Relaxed structures from a DFT study of these cases:
- (dimethylamino)trimethylsilane adsorbed on dried amorphous SiO2, with strained, exposed Si and 1.4 free OH per nm²
- the reaction SiMe3(NMe2) → SiMe3* + NMe2* (opening one of the surface's Si-O bonds; SiMe3(NMe2) = (dimethylamino)trimethylsilane) on dried amorphous SiO2, with strained, exposed Si and 1.4 free OH per nm²
- the reaction O-H* + SiMe3(NMe2) → O-SiMe3* + HNMe2 (SiMe3(NMe2) = (dimethylamino)trimethylsilane) on dried amorphous SiO2, with strained, exposed Si and 1.4 free OH per nm²

They can include metastable forms and reference structures, such as a clean host or a free molecule. Learned potentials proposed many of the starting structures, and made any amorphous part.

A slab (C3H16O58Si30), relaxed in r2SCAN+rVV10 with the first 34 atoms held:
107
Lattice="12.0481 0 0 -0.1842 12.0409 0 0 0 30" pbc="T T F"
H 6.495 8.504 6
H 1.397 2.37 6.221
H 5.891 4.253 6.189
H 11.44 11.547 6.236
O 0.269 11.59 6.618
O 0.771 2.226 6.933
O 8.161 3.645 7.092
H 10.634 4.226 7.212
Si 6.606 3.958 7.436
Si 6.571 8.685 7.449
Si 0.771 0.764 7.654
O 7.192 10.182 7.744
H 2.94 4.14 7.884
Si 9.444 3.98 8.027
O 5.941 2.668 8.148
O 7.549 7.546 8.092
O 5.076 8.57 8.086
O 2.237 0.405 8.21
O 6.488 5.182 8.481
O 9.145 0.083 8.704
O 11.695 0.874 8.784
O 9.067 5.368 8.81
O 3.884 10.753 8.875
O 9.703 2.679 8.951
Si 7.654 6.183 8.968
Si 7.948 10.878 9
Si 3.326 0.06 9.346
Si 10.2 1.178 9.301
Si 4.285 9.267 9.312
O 8.806 9.659 9.647
O 2.968 8.441 9.835
O 6.863 11.426 10.101
O 5.329 9.28 10.562
O 2.308 11.819 10.685
Si 2.979 4.295 9.355
O 3.081 5.887 9.517
Si 5.34 2.505 9.634
O 4.486 1.14 9.651
O 4.332 3.694 10.007
O 1.742 3.65 10.207
O 6.593 2.643 10.645
O 7.397 6.402 10.554
Si 2.869 7.039 10.601
O 10.46 1.075 10.869
O 1.412 6.792 11.266
Si 9.112 9.529 11.276
O 9.169 3.245 11.54
O 4.102 7.121 11.665
O 10.526 10.172 11.724
Si 7.068 11.622 11.682
Si 7.733 2.519 11.757
Si 1.371 3.324 11.765
O 9.017 7.999 11.785
O 8.11 0.939 11.866
Si 10.455 2.297 11.92
O 11.812 3.153 11.882
Si 7.745 7.007 12.015
Si 5.053 8.419 11.956
O 7.955 10.34 12.085
Si 2.029 0.296 12.161
O 2.102 1.936 12.219
O 6.459 7.87 12.525
O 0.31 11.922 12.496
O 5.788 11.92 12.642
O 1.782 4.628 12.68
Si 1.203 6.169 12.753
O 4.315 9.386 13.012
Si 11.337 10.765 13.007
O 7.214 2.98 13.189
O 8.082 5.901 13.151
O 10.204 1.592 13.333
O 11.732 6.129 13.318
O 2.822 11.636 13.254
O 0.225 9.563 13.556
O 1.938 7.308 13.679
Si 3.604 10.431 14.023
O 10.252 11.329 14.139
Si 9.323 0.517 14.222
Si 6.254 0.077 14.276
O 7.687 11.706 14.321
Si 1.192 8.575 14.414
Si 7.528 2.649 14.749
H 0.099 2.259 14.821
Si 8.275 5.686 14.77
Si 11.425 6.325 14.927
O 2.466 9.555 14.867
O 4.85 11.168 14.864
O 6.249 1.575 14.98
H 1.803 2.695 15.024
O 9.816 6.135 15.117
O 8.81 1.739 15.239
O 7.849 4.166 15.279
O 0.075 7.782 15.353
H 7.321 7.572 15.499
C 0.879 2.461 15.559
O 7.255 6.622 15.607
O 0.143 5.2 15.754
H 1.049 1.541 16.126
Si 0.393 3.86 16.689
H 10.055 3.254 16.907
H 2.683 4.544 17.312
C 10.867 3.482 17.601
C 1.777 4.27 17.859
H 10.558 4.328 18.219
H 10.992 2.619 18.259
H 2.02 3.42 18.5
H 1.511 5.11 18.505
